Relaxed structures: P21/m Y2S3(10-1) on P-3m1 CaMg2Sb2(0001)

2 cells of Y2S3(10-1) on 8 of CaMg2Sb2(0001), with [010] along [1-100]; the film is strained by +0.3% and −1.7% in the plane and +0.7% along its normal. The learned potential PET-MAD placed the film on the substrate, for up to three pairs of terminations. DFT then relaxed up to 6 Å on each side of the interface, with the rest of the substrate held and the rest of the film rigid, and the same atoms of each slab alone.

The interface (24 Ca, 48 Mg, 72 S, 48 Sb and 48 Y atoms), relaxed in r2SCAN+rVV10:
240
Lattice="0 8.0572 0 -18.6072 0 0 0 0 56" pbc="T T F"
Mg -16.284 1.347 7.22
Mg -11.632 1.347 7.22
Mg -6.981 1.347 7.22
Mg -2.329 1.347 7.22
Mg -13.958 5.376 7.22
Mg -9.306 5.376 7.22
Mg -4.655 5.376 7.22
Mg -0.003 5.376 7.22
Sb -13.957 2.689 7.814
Sb -9.305 2.689 7.814
Sb -4.653 2.689 7.814
Sb -0.001 2.689 7.814
Sb -16.283 6.717 7.814
Sb -11.631 6.717 7.814
Sb -6.979 6.717 7.814
Sb -2.327 6.717 7.814
Ca -18.604 0.002 9.77
Ca -13.952 0.002 9.77
Ca -9.3 0.002 9.77
Ca -4.648 0.002 9.77
Ca -16.278 4.031 9.77
Ca -11.626 4.031 9.77
Ca -6.974 4.031 9.77
Ca -2.322 4.031 9.77
Sb -16.281 1.343 11.597
Sb -11.63 1.343 11.597
Sb -6.978 1.343 11.597
Sb -2.326 1.343 11.597
Sb -13.955 5.371 11.597
Sb -9.304 5.371 11.597
Sb -4.652 5.371 11.597
Sb 0 5.371 11.597
Mg -13.955 2.686 12.524
Mg -9.304 2.686 12.524
Mg -4.652 2.686 12.524
Mg 0 2.686 12.524
Mg -16.281 6.714 12.524
Mg -11.63 6.714 12.524
Mg -6.978 6.714 12.524
Mg -2.326 6.714 12.524
Mg -16.281 1.343 14.503
Mg -11.63 1.343 14.503
Mg -6.978 1.343 14.503
Mg -2.326 1.343 14.503
Mg -13.955 5.371 14.503
Mg -9.304 5.371 14.503
Mg -4.652 5.371 14.503
Mg 0 5.371 14.503
Sb -13.955 2.686 15.43
Sb -9.304 2.686 15.43
Sb -4.652 2.686 15.43
Sb 0 2.686 15.43
Sb -16.281 6.714 15.43
Sb -11.63 6.714 15.43
Sb -6.978 6.714 15.43
Sb -2.326 6.714 15.43
Ca -13.955 0 17.282
Ca -9.304 0 17.282
Ca -4.652 0 17.282
Ca 0 0 17.282
Ca -16.281 4.029 17.282
Ca -11.63 4.029 17.282
Ca -6.978 4.029 17.282
Ca -2.326 4.029 17.282
Sb -16.281 1.343 19.135
Sb -11.63 1.343 19.135
Sb -6.978 1.343 19.135
Sb -2.326 1.343 19.135
Sb -13.955 5.371 19.135
Sb -9.304 5.371 19.135
Sb -4.652 5.371 19.135
Sb 0 5.371 19.135
Mg -13.955 2.686 20.062
Mg -9.304 2.686 20.062
Mg -4.652 2.686 20.062
Mg 0 2.686 20.062
Mg -16.281 6.714 20.062
Mg -11.63 6.714 20.062
Mg -6.978 6.714 20.062
Mg -2.326 6.714 20.062
Mg -16.281 1.343 22.041
Mg -11.63 1.343 22.041
Mg -6.978 1.343 22.041
Mg -2.326 1.343 22.041
Mg -13.955 5.371 22.041
Mg -9.304 5.371 22.041
Mg -4.652 5.371 22.041
Mg 0 5.371 22.041
Sb -13.951 2.707 22.945
Sb -9.274 2.663 22.928
Sb -4.644 2.675 22.978
Sb -0.03 2.677 22.955
Sb -16.305 6.716 22.958
Sb -11.619 6.713 22.964
Sb -6.966 6.716 22.96
Sb -2.333 6.705 22.97
Ca -11.281 4.083 24.759
Ca -16.677 4.191 24.831
Ca -13.957 7.787 24.79
Ca -9.208 0.048 24.858
Ca -0.16 0.015 24.878
Ca -6.884 4.018 24.888
Ca -2.421 4.031 24.947
Ca -4.629 8.039 24.96
Mg -13.967 2.75 25.722
Sb -16.201 1.356 26.446
Sb -9.176 5.368 26.563
Sb -11.849 1.438 26.783
Sb -7.011 1.373 26.82
Sb -2.285 1.334 26.904
Sb -14.076 5.326 26.891
Sb -4.624 5.403 26.931
Sb -0.221 5.367 26.858
Mg -11.456 6.727 27.265
Mg -16.576 6.807 27.456
Mg -18.494 2.672 27.557
Mg -4.664 2.693 27.605
Mg -6.971 6.745 27.57
Mg -9.369 2.75 27.724
Mg -2.411 6.795 28.043
Y -14.468 2.709 28.922
S -17.074 2.796 29.642
Y -13.985 6.718 29.708
S -11.246 6.764 29.659
S -16.73 7.002 29.885
S -10.023 2.8 30.041
Y -18.4 4.931 30.521
S -1.754 6.929 30.567
Y -18.47 0.885 30.832
S -13.92 1.02 30.845
S -1.638 2.949 30.877
S -13.98 4.454 30.898
Y -11.197 0.843 31.301
Y -11.2 4.69 31.363
S -6.117 2.794 32.035
S -6.143 6.817 32.003
Y -3.602 6.811 32.603
Y -3.583 2.803 32.688
S -16.97 4.824 32.92
S -12.32 6.804 32.907
S -16.913 0.79 32.989
S -12.172 2.764 33.036
S -9.408 0.731 33.289
S -9.401 4.831 33.31
Y -14.029 0.777 33.721
Y -6.799 0.777 33.746
Y -14.051 4.782 33.725
Y -6.797 4.804 33.751
S -4.159 0.741 34.189
S -4.165 4.836 34.208
S -1.513 6.821 34.435
S -1.532 2.784 34.522
Y -17.493 2.82 34.666
Y -17.48 6.807 34.681
Y -10.148 2.779 34.97
Y -10.18 6.814 34.972
S -14.92 2.783 35.326
S -14.909 6.811 35.321
S -7.429 2.793 35.633
S -7.429 6.821 35.633
S -12.061 0.769 35.703
S -12.061 4.798 35.703
Y -2.29 0.777 36.133
Y -2.29 4.805 36.133
S -18.041 0.766 36.565
S -18.041 4.795 36.565
Y -13.023 2.777 37.422
Y -13.023 6.805 37.422
S -4.746 0.757 37.466
S -4.746 4.785 37.466
S -10.099 2.788 37.724
S -10.099 6.816 37.724
Y -6.364 2.766 38.174
S -2.071 2.785 38.228
Y -6.364 6.795 38.174
S -2.071 6.814 38.228
Y -17.99 2.767 38.542
Y -17.99 6.795 38.542
S -15.399 2.788 38.763
S -15.399 6.817 38.763
S -12.797 0.761 39.245
S -12.797 4.79 39.245
Y -10.206 0.78 39.465
Y -10.206 4.809 39.465
S -7.517 0.759 39.778
Y -3.22 0.781 39.834
S -7.517 4.787 39.778
Y -3.22 4.81 39.834
S -18.099 0.759 40.284
S -18.099 4.788 40.284
S -4.842 2.792 40.538
S -4.842 6.82 40.538
Y -15.171 0.773 40.587
Y -15.171 4.801 40.587
S -10.156 2.78 41.441
S -10.156 6.808 41.441
Y -7.298 2.772 41.873
Y -7.298 6.801 41.873
S -16.133 2.78 42.302
S -16.133 6.809 42.302
S -2.164 0.757 42.376
S -2.164 4.785 42.376
S -13.321 0.768 42.695
S -13.321 4.797 42.695
Y -18.059 0.765 43.105
Y -18.059 4.793 43.105
Y -10.711 0.766 43.336
Y -10.711 4.795 43.336
S -8.09 0.758 43.465
S -8.09 4.786 43.465
S -5.484 2.768 43.848
S -5.484 6.796 43.848
Y -14.179 2.783 44.204
Y -14.179 6.811 44.204
Y -2.833 2.771 44.295
Y -2.833 6.8 44.295
S -0.182 2.78 44.86
S -0.182 6.808 44.86
S -11.297 2.78 45.027
S -11.297 6.809 45.027
S -15.991 0.768 45.072
S -15.991 4.797 45.072
Y -6.124 0.754 45.391
Y -6.124 4.783 45.391
S -3.547 0.757 45.957
S -3.547 4.785 45.957
Y -16.83 2.785 46.806
Y -16.83 6.813 46.806
S -14.022 2.787 46.952
S -14.022 6.816 46.952
S -8.246 0.77 47.088
S -8.246 4.799 47.088
Y -10.021 2.785 47.425
Y -10.021 6.813 47.425
Y -13.934 0.772 48.482
Y -13.934 4.801 48.482
S -16.601 0.769 48.627
S -16.601 4.797 48.627
S -11.341 0.767 48.799
S -11.341 4.796 48.799

The strained slab of P21/m Y2S3(10-1) alone (72 S and 48 Y atoms), relaxed in r2SCAN+rVV10:
120
Lattice="0 8.0572 0 -18.6072 0 0 0 0 33.6" pbc="T T F"
S -16.894 2.779 7.01
S -16.892 6.808 7.013
S -11.641 2.785 7.21
S -11.65 6.814 7.212
Y -14.302 2.785 7.335
Y -14.306 6.814 7.372
Y -18.21 0.766 8.378
Y -18.21 4.793 8.378
S -1.391 2.779 8.71
S -1.39 6.807 8.709
S -14.218 0.786 8.893
S -14.218 4.785 8.893
Y -11.408 0.773 9.027
Y -11.408 4.798 9.027
S -6.082 2.791 9.836
S -6.081 6.819 9.836
Y -3.503 2.789 10.417
Y -3.502 6.818 10.417
S -16.934 0.766 10.782
S -12.258 2.784 10.776
S -16.934 4.796 10.782
S -12.267 6.813 10.77
S -9.435 0.77 10.946
S -9.435 4.802 10.946
Y -6.781 0.776 11.512
Y -6.781 4.805 11.512
Y -14.065 0.769 11.656
Y -14.065 4.796 11.656
S -4.136 0.776 11.964
S -4.136 4.804 11.964
S -1.538 2.79 12.331
S -1.538 6.819 12.331
Y -17.531 2.781 12.465
Y -17.53 6.809 12.466
Y -10.152 2.786 12.708
Y -10.154 6.814 12.708
S -14.954 2.783 13.193
S -14.954 6.811 13.193
S -7.433 2.793 13.432
S -7.433 6.821 13.432
S -12.065 0.769 13.502
S -12.065 4.798 13.502
Y -2.294 0.777 13.933
Y -2.294 4.805 13.933
S -18.045 0.766 14.365
S -18.045 4.795 14.365
Y -13.027 2.777 15.221
Y -13.027 6.805 15.221
S -4.75 0.757 15.265
S -4.75 4.785 15.265
S -10.103 2.788 15.524
S -10.103 6.816 15.524
Y -6.368 2.766 15.973
S -2.075 2.785 16.028
Y -6.368 6.795 15.973
S -2.075 6.814 16.028
Y -17.994 2.767 16.342
Y -17.994 6.795 16.342
S -15.403 2.788 16.562
S -15.403 6.817 16.562
S -12.801 0.761 17.044
S -12.801 4.79 17.044
Y -10.21 0.78 17.264
Y -10.21 4.809 17.264
S -7.521 0.759 17.578
Y -3.224 0.781 17.634
S -7.521 4.787 17.578
Y -3.224 4.81 17.634
S -18.103 0.759 18.084
S -18.103 4.788 18.084
S -4.846 2.792 18.338
S -4.846 6.82 18.338
Y -15.175 0.773 18.387
Y -15.175 4.801 18.387
S -10.16 2.78 19.241
S -10.16 6.808 19.241
Y -7.302 2.772 19.673
Y -7.302 6.801 19.673
S -16.137 2.78 20.102
S -16.137 6.809 20.102
S -2.168 0.757 20.176
S -2.168 4.785 20.176
S -13.325 0.768 20.495
S -13.325 4.797 20.495
Y -18.063 0.765 20.904
Y -18.063 4.793 20.904
Y -10.715 0.766 21.136
Y -10.715 4.795 21.136
S -8.094 0.758 21.265
S -8.094 4.786 21.265
S -5.488 2.768 21.648
S -5.488 6.796 21.648
Y -14.183 2.783 22.004
Y -14.183 6.811 22.004
Y -2.837 2.771 22.095
Y -2.837 6.8 22.095
S -0.186 2.78 22.659
S -0.186 6.808 22.659
S -11.301 2.78 22.827
S -11.301 6.809 22.827
S -15.995 0.768 22.871
S -15.995 4.797 22.871
Y -6.128 0.754 23.191
Y -6.128 4.783 23.191
S -3.551 0.757 23.757
S -3.551 4.785 23.757
Y -16.834 2.785 24.606
Y -16.834 6.813 24.606
S -14.026 2.787 24.751
S -14.026 6.816 24.751
S -8.249 0.77 24.887
S -8.249 4.799 24.887
Y -10.025 2.785 25.224
Y -10.025 6.813 25.224
Y -13.938 0.772 26.282
Y -13.938 4.801 26.282
S -16.605 0.769 26.427
S -16.605 4.797 26.427
S -11.345 0.767 26.598
S -11.345 4.796 26.598

The interface (24 Ca, 48 Mg, 72 S, 48 Sb and 48 Y atoms), relaxed in r2SCAN+rVV10:
240
Lattice="0 8.0572 0 -18.6072 0 0 0 0 56" pbc="T T F"
Mg -16.284 1.347 6.566
Mg -11.632 1.347 6.566
Mg -6.981 1.347 6.566
Mg -2.329 1.347 6.566
Mg -13.958 5.376 6.566
Mg -9.306 5.376 6.566
Mg -4.655 5.376 6.566
Mg -0.003 5.376 6.566
Sb -13.957 2.689 7.16
Sb -9.305 2.689 7.16
Sb -4.653 2.689 7.16
Sb -0.001 2.689 7.16
Sb -16.283 6.717 7.16
Sb -11.631 6.717 7.16
Sb -6.979 6.717 7.16
Sb -2.327 6.717 7.16
Ca -18.604 0.002 9.117
Ca -13.952 0.002 9.117
Ca -9.3 0.002 9.117
Ca -4.648 0.002 9.117
Ca -16.278 4.031 9.117
Ca -11.626 4.031 9.117
Ca -6.974 4.031 9.117
Ca -2.322 4.031 9.117
Sb -16.281 1.343 10.943
Sb -11.63 1.343 10.943
Sb -6.978 1.343 10.943
Sb -2.326 1.343 10.943
Sb -13.955 5.371 10.943
Sb -9.304 5.371 10.943
Sb -4.652 5.371 10.943
Sb 0 5.371 10.943
Mg -13.955 2.686 11.871
Mg -9.304 2.686 11.871
Mg -4.652 2.686 11.871
Mg 0 2.686 11.871
Mg -16.281 6.714 11.871
Mg -11.63 6.714 11.871
Mg -6.978 6.714 11.871
Mg -2.326 6.714 11.871
Mg -16.281 1.343 13.849
Mg -11.63 1.343 13.849
Mg -6.978 1.343 13.849
Mg -2.326 1.343 13.849
Mg -13.955 5.371 13.849
Mg -9.304 5.371 13.849
Mg -4.652 5.371 13.849
Mg 0 5.371 13.849
Sb -13.955 2.686 14.776
Sb -9.304 2.686 14.776
Sb -4.652 2.686 14.776
Sb 0 2.686 14.776
Sb -16.281 6.714 14.776
Sb -11.63 6.714 14.776
Sb -6.978 6.714 14.776
Sb -2.326 6.714 14.776
Ca -13.955 0 16.629
Ca -9.304 0 16.629
Ca -4.652 0 16.629
Ca 0 0 16.629
Ca -16.281 4.029 16.629
Ca -11.63 4.029 16.629
Ca -6.978 4.029 16.629
Ca -2.326 4.029 16.629
Sb -16.281 1.343 18.481
Sb -11.63 1.343 18.481
Sb -6.978 1.343 18.481
Sb -2.326 1.343 18.481
Sb -13.955 5.371 18.481
Sb -9.304 5.371 18.481
Sb -4.652 5.371 18.481
Sb 0 5.371 18.481
Mg -13.955 2.686 19.409
Mg -9.304 2.686 19.409
Mg -4.652 2.686 19.409
Mg 0 2.686 19.409
Mg -16.281 6.714 19.409
Mg -11.63 6.714 19.409
Mg -6.978 6.714 19.409
Mg -2.326 6.714 19.409
Mg -16.281 1.343 21.387
Mg -11.63 1.343 21.387
Mg -6.978 1.343 21.387
Mg -2.326 1.343 21.387
Mg -13.955 5.371 21.387
Mg -9.304 5.371 21.387
Mg -4.652 5.371 21.387
Mg 0 5.371 21.387
Sb -11.69 6.705 22.223
Sb -18.584 2.675 22.332
Sb -13.999 2.656 22.274
Sb -9.3 2.689 22.271
Sb -16.296 6.702 22.348
Sb -6.94 6.746 22.333
Sb -2.312 6.715 22.33
Sb -4.604 2.71 22.385
Ca -9.493 0.02 23.89
Ca -6.992 4.065 24.029
Ca -11.875 3.958 24.108
Ca -2.042 4.12 24.178
Ca -4.502 8.034 24.245
Ca -16.227 3.975 24.26
Ca -18.557 8.036 24.3
Ca -13.973 8.019 24.25
Sb -9.558 5.387 25.364
Sb -11.568 1.236 25.936
Sb -2.18 1.311 26.147
Sb -6.676 1.495 26.097
Mg -4.352 2.879 26.213
Sb -14.027 5.281 26.152
Sb -16.189 1.37 26.298
Mg -9.269 2.755 26.27
Mg -7.459 6.782 26.282
Sb -0.253 5.521 26.469
Sb -4.878 5.614 26.617
Mg -16.343 6.681 26.843
Mg -18.534 2.778 26.924
Mg -11.658 6.6 26.957
Mg -13.73 2.593 27.09
Mg -2.493 7.012 27.802
S -8.694 7.709 28.28
S -8.684 3.758 28.406
Y -5.915 7.815 28.914
Y -6.015 3.768 29.035
S -12.046 5.899 29.591
S -12.26 1.85 29.659
Y -9.426 1.697 29.788
Y -9.324 5.783 29.902
S -3.613 7.698 30.217
S -3.801 3.717 30.441
S -6.746 1.671 30.527
S -6.7 5.833 30.536
Y -12.49 3.855 31.361
Y -12.515 7.878 31.365
S -9.734 3.758 31.743
S -9.742 7.832 31.742
Y -4.508 1.748 32.133
Y -4.473 5.736 32.137
S -15.015 3.796 32.381
S -15.028 7.812 32.379
S -0.675 1.769 32.776
S -0.681 5.792 32.791
Y -16.59 1.776 33.345
S -12.161 1.788 33.384
Y -16.593 5.8 33.351
S -12.158 5.82 33.372
Y -9.401 1.779 33.658
Y -9.402 5.802 33.675
S -6.775 1.764 33.856
S -6.773 5.792 33.851
S -4.06 7.786 33.943
S -4.078 3.745 34.012
Y -1.442 3.778 34.411
Y -1.437 7.814 34.408
S -17.43 3.788 35.04
Y -13.267 3.783 34.971
S -17.428 7.818 35.038
Y -13.266 7.814 34.976
S -9.48 3.795 35.358
S -9.48 7.823 35.358
S -14.83 1.762 35.612
S -14.83 5.79 35.612
Y -6.551 3.781 35.66
Y -6.551 7.809 35.66
S -1.537 1.774 36.515
S -1.537 5.803 36.515
Y -17.286 1.782 36.947
Y -17.286 5.81 36.947
S -7.514 1.773 37.376
S -12.152 3.797 37.45
S -7.514 5.802 37.376
S -12.152 7.825 37.45
S -4.701 3.785 37.769
S -4.701 7.814 37.769
Y -9.362 3.784 38.159
Y -9.362 7.813 38.159
Y -2.131 3.777 38.447
Y -2.131 7.806 38.447
S -18.069 3.792 38.548
S -18.069 7.82 38.548
S -15.474 1.768 39.005
S -15.474 5.797 39.005
Y -12.804 1.779 39.107
Y -12.804 5.807 39.107
Y -5.574 1.772 39.393
Y -5.574 5.801 39.393
S -10.235 1.77 39.785
S -10.235 5.799 39.785
S -2.789 1.761 40.105
S -2.789 5.789 40.105
S -7.421 3.785 40.175
S -7.421 7.813 40.175
Y -16.257 3.777 40.605
Y -16.257 7.805 40.605
S -13.401 3.787 41.037
S -13.401 7.816 41.037
Y -8.383 1.777 41.894
S -0.106 3.797 41.938
Y -8.383 5.806 41.894
S -0.106 7.825 41.938
S -5.459 1.766 42.196
S -5.459 5.795 42.196
S -16.121 1.771 42.498
S -16.121 5.8 42.498
Y -1.678 1.78 42.594
Y -1.678 5.808 42.594
Y -13.514 1.773 43.122
Y -13.514 5.801 43.122
S -10.868 1.774 43.451
S -10.868 5.803 43.451
S -8.147 3.791 43.675
S -8.147 7.819 43.675
Y -5.509 3.782 43.962
Y -5.509 7.811 43.962
Y -16.967 3.787 44.196
S -2.779 3.79 44.169
Y -16.967 7.815 44.196
S -2.779 7.819 44.169
S -14.24 3.787 44.749
S -14.24 7.815 44.749
S -18.527 1.774 45.142
S -18.527 5.802 45.142
Y -10.408 3.788 45.263
Y -10.408 7.816 45.263
S -5.184 1.77 45.939
S -5.184 5.799 45.939
Y -2.429 1.771 46.241
Y -2.429 5.8 46.241
S -8.023 3.783 46.865
S -8.023 7.812 46.865
S -11.03 1.776 47.028
S -11.03 5.804 47.028
S -2.776 3.785 47.926
S -2.776 7.814 47.926
Y -5.449 3.784 47.967
Y -5.449 7.813 47.967
Y -8.761 1.769 48.235
Y -8.761 5.797 48.235
S -6.396 1.772 49.47
S -6.396 5.801 49.47

The strained slab of P21/m Y2S3(10-1) alone (72 S and 48 Y atoms), relaxed in r2SCAN+rVV10:
120
Lattice="0 8.0572 0 -18.6072 0 0 0 0 34.56" pbc="T T F"
S -8.543 3.804 6.585
S -8.543 7.832 6.585
Y -6.18 3.804 7.819
Y -6.18 7.833 7.819
S -12.171 1.786 8.132
Y -9.492 1.789 8.089
S -12.171 5.815 8.132
Y -9.492 5.818 8.089
S -3.92 3.802 9.039
S -3.919 7.831 9.039
S -6.928 1.79 9.199
S -6.928 5.819 9.199
Y -12.505 3.8 9.824
Y -12.505 7.829 9.824
S -9.752 3.803 10.12
S -9.752 7.832 10.12
Y -4.551 1.787 10.813
Y -4.55 5.816 10.813
S -15.027 3.797 10.912
S -15.028 7.826 10.911
S -0.714 1.786 11.306
S -0.715 5.814 11.306
Y -16.595 1.784 11.858
S -12.175 1.782 11.881
Y -16.595 5.813 11.858
S -12.174 5.811 11.881
Y -9.454 1.792 12.102
Y -9.453 5.82 12.102
S -6.816 1.782 12.382
S -6.815 5.811 12.382
S -4.089 3.8 12.625
S -4.089 7.829 12.625
Y -1.436 3.8 12.938
Y -1.436 7.828 12.938
Y -13.281 3.792 13.467
Y -13.281 7.82 13.467
S -17.438 3.801 13.551
S -17.438 7.83 13.551
S -9.498 3.808 13.864
S -9.498 7.836 13.864
S -14.849 1.775 14.118
S -14.849 5.803 14.118
Y -6.57 3.794 14.167
Y -6.57 7.822 14.167
S -1.555 1.787 15.021
S -1.555 5.816 15.021
Y -17.304 1.794 15.454
Y -17.304 5.823 15.454
S -7.532 1.786 15.882
S -7.532 5.815 15.882
S -12.17 3.81 15.956
S -12.17 7.838 15.956
S -4.72 3.798 16.275
S -4.72 7.827 16.275
Y -9.38 3.797 16.666
Y -9.38 7.826 16.666
Y -2.15 3.79 16.954
Y -2.15 7.819 16.954
S -18.088 3.804 17.055
S -18.088 7.833 17.055
S -15.493 1.781 17.511
S -15.493 5.81 17.511
Y -12.823 1.792 17.614
Y -12.823 5.82 17.614
Y -5.593 1.785 17.899
Y -5.593 5.814 17.899
S -10.253 1.783 18.291
S -10.253 5.811 18.291
S -2.807 1.774 18.611
S -2.807 5.802 18.611
S -7.44 3.797 18.681
S -7.44 7.826 18.681
Y -16.276 3.79 19.111
Y -16.276 7.818 19.111
S -13.42 3.8 19.544
S -13.42 7.829 19.544
Y -8.402 1.79 20.4
S -0.125 3.81 20.444
Y -8.402 5.819 20.4
S -0.125 7.838 20.444
S -5.478 1.779 20.703
S -5.478 5.807 20.703
S -16.14 1.784 21.004
S -16.14 5.812 21.004
Y -1.697 1.793 21.1
Y -1.697 5.821 21.1
Y -13.532 1.786 21.628
Y -13.532 5.814 21.628
S -10.887 1.787 21.957
S -10.887 5.816 21.957
S -8.166 3.804 22.181
S -8.166 7.832 22.181
Y -5.528 3.795 22.469
Y -5.528 7.823 22.469
Y -16.985 3.799 22.703
S -2.798 3.803 22.675
Y -16.985 7.828 22.703
S -2.798 7.832 22.675
S -14.259 3.8 23.255
S -14.259 7.828 23.255
S -18.546 1.787 23.649
S -18.546 5.815 23.649
Y -10.427 3.801 23.77
Y -10.427 7.829 23.77
S -5.203 1.783 24.446
S -5.203 5.812 24.446
Y -2.447 1.784 24.747
Y -2.447 5.813 24.747
S -8.042 3.796 25.371
S -8.042 7.825 25.371
S -11.048 1.788 25.534
S -11.048 5.817 25.534
S -2.794 3.798 26.433
S -2.794 7.827 26.433
Y -5.468 3.797 26.473
Y -5.468 7.826 26.473
Y -8.78 1.782 26.741
Y -8.78 5.81 26.741
S -6.415 1.785 27.976
S -6.415 5.814 27.976
